Relaxed point defects in Y2O2Se (P-3m1)

Each is one defect in a periodic cell, named by the atoms that it adds and removes. Nearby atoms may have rearranged, and its site needn't be the most stable one. Unless it was free, the lattice is the bulk crystal's, which may come from another functional.

One Y vacancy (O20Se10Y19, charge -2, atomic moments summing to 0.7 μB), relaxed in r2SCAN:
49
Lattice="-5.749 -3.3192 -6.8027 -5.749 -3.3192 6.8027 -7.6654 6.6384 0" pbc="T T T"
Y -9.568 -1.109 -4.824
Y -11.507 2.232 -4.831
O -13.415 1.069 -4.278
O -9.61 1.112 -4.271
O -8.002 -2.408 -4.189
O -11.179 4.254 -4.207
O -13.399 -1.124 -2.563
O -9.626 -1.043 -2.527
O -15.295 2.14 -2.534
O -11.553 2.174 -2.537
O -7.749 2.222 -2.521
O -5.768 -1.114 -2.444
Y -7.645 -2.203 -2.069
Y -3.872 -2.182 -2.081
Y -5.754 1.064 -2.073
Y -11.478 -2.213 -1.972
Y -17.225 1.096 -1.974
Y -13.414 1.08 -1.997
Y -9.621 1.126 -1.997
Se -11.478 -6.61 0.007
Se -13.372 -3.319 0.009
Se -9.582 -3.333 0.002
Se -5.761 -3.325 0.001
Se -15.31 -0.015 -0.036
Se -11.502 0.013 -0.014
Se -7.687 -0.009 -0.002
Se -3.846 -0.007 -0.034
Se -9.611 3.325 -0.011
Se -5.757 3.277 -0.033
Y -7.667 -4.422 1.999
Y -13.42 -1.112 1.996
Y -9.587 -1.119 2.001
Y -5.732 -1.101 1.985
Y -1.919 -1.096 1.978
Y -11.5 2.195 1.999
Y -7.668 2.202 1.976
O -9.571 1.11 2.548
O -5.756 1.109 2.541
O -11.5 4.4 2.547
O -7.623 -2.189 2.555
O -11.503 -1.839 2.611
O -13.408 1.12 2.554
O -5.705 -1.093 4.249
O -7.63 -4.367 4.286
O -9.51 -1.12 4.281
O -11.479 2.191 4.255
Y -13.419 1.121 4.829
Y -9.546 1.074 4.833
Y -7.619 -2.193 4.851

O in place of one Y atom (O21Se10Y19, charge -2, atomic moments summing to 0.7 μB), loosely relaxed in r2SCAN:
50
Lattice="-5.749 -3.3192 -6.8027 -5.749 -3.3192 6.8027 -7.6654 6.6384 0" pbc="T T T"
Se -13.368 3.303 -6.773
Y -9.537 -1.063 -4.831
Y -11.511 2.215 -4.749
O -7.986 -2.417 -4.175
O -13.409 1.012 -4.204
O -9.657 1.13 -4.159
O -11.198 4.246 -4.159
O -13.363 -1.236 -2.454
O -9.571 -1.047 -2.514
O -15.281 2.123 -2.502
O -11.576 2.165 -2.461
O -7.742 2.175 -2.48
O -5.752 -1.108 -2.4
Y -11.376 -2.235 -2.019
Y -7.619 -2.213 -2.048
Y -3.872 -2.202 -2.025
Y -17.195 1.058 -1.964
Y -5.739 1.058 -1.998
Y -13.409 1.04 -1.927
Y -9.624 1.111 -1.92
Se -9.56 -3.349 0.003
Se -11.508 -0.085 0.024
Se -15.326 -0.017 0.018
Se -7.668 -0.022 0.049
Se -3.779 0.029 -0.011
Se -13.401 3.284 0.036
Se -9.605 3.302 0.037
Se -5.796 3.289 0.023
Se -12.507 -3.804 0.288
O -14.156 -2.911 0.391
Y -13.441 -1.172 2.026
Y -5.691 -1.132 1.96
Y -11.474 2.14 2.033
Y -15.32 2.166 2.012
Y -7.658 2.157 2.032
Y -9.567 5.51 2.018
Y -9.549 -1.119 2.059
O -5.711 1.103 2.538
O -7.608 -2.236 2.561
O -13.395 1.061 2.579
O -9.554 1.084 2.622
O -11.462 4.351 2.563
O -11.469 -1.815 2.689
O -5.654 -1.14 4.202
O -11.459 2.146 4.301
O -15.266 2.217 4.297
O -9.409 -1.107 4.384
Y -7.562 -2.279 4.812
Y -13.41 1.053 4.845
Y -9.535 1.044 4.979

Se in place of one Y atom (O20Se11Y19, charge -3), loosely relaxed in r2SCAN:
50
Lattice="-5.749 -3.3192 -6.8027 -5.749 -3.3192 6.8027 -7.6654 6.6384 0" pbc="T T T"
Y -9.53 -1.12 -4.823
Y -11.496 2.239 -4.845
Se -6.464 -0.562 -4.489
O -13.367 1.026 -4.287
O -9.645 1.121 -4.279
O -11.206 4.272 -4.214
O -8.512 -2.821 -4.035
O -13.362 -1.187 -2.553
O -5.768 -1.087 -2.506
O -9.623 -1.029 -2.529
O -15.24 2.002 -2.523
O -11.547 2.181 -2.548
O -7.816 2.218 -2.496
Y -7.721 -2.283 -2.075
Y -5.751 1.213 -2.105
Y -11.49 4.425 -2.074
Y -11.424 -2.244 -2.016
Y -13.372 1.025 -1.99
Y -17.199 1.056 -1.98
Y -9.636 1.104 -2.003
Se -9.534 -3.305 -0.064
Se -11.483 -0.055 -0.053
Se -3.838 -0.011 -0.114
Se -13.38 3.293 -0.051
Se -5.707 3.277 -0.066
Se -13.324 -3.324 0.021
Se -15.284 -0.075 -0.039
Se -7.612 0.001 -0.045
Se -9.603 3.268 -0.028
Se -7.642 6.594 -0.009
Y -7.683 -4.41 1.942
Y -5.637 -1.128 1.949
Y -7.591 2.195 1.939
Y -13.412 -1.081 2.03
Y -9.502 -1.047 1.968
Y -11.493 2.037 1.993
Y -9.602 5.388 1.955
O -7.561 -2.201 2.518
O -9.451 1.147 2.504
O -5.738 1.094 2.513
O -13.485 1.157 2.528
O -11.488 4.259 2.526
O -11.429 -0.788 2.911
O -5.657 -1.125 4.221
O -11.455 2.143 4.246
O -7.629 -4.401 4.259
O -9.341 -1.141 4.295
Y -7.545 -2.263 4.828
Y -9.557 1.046 4.763
Y -13.413 1.091 4.807
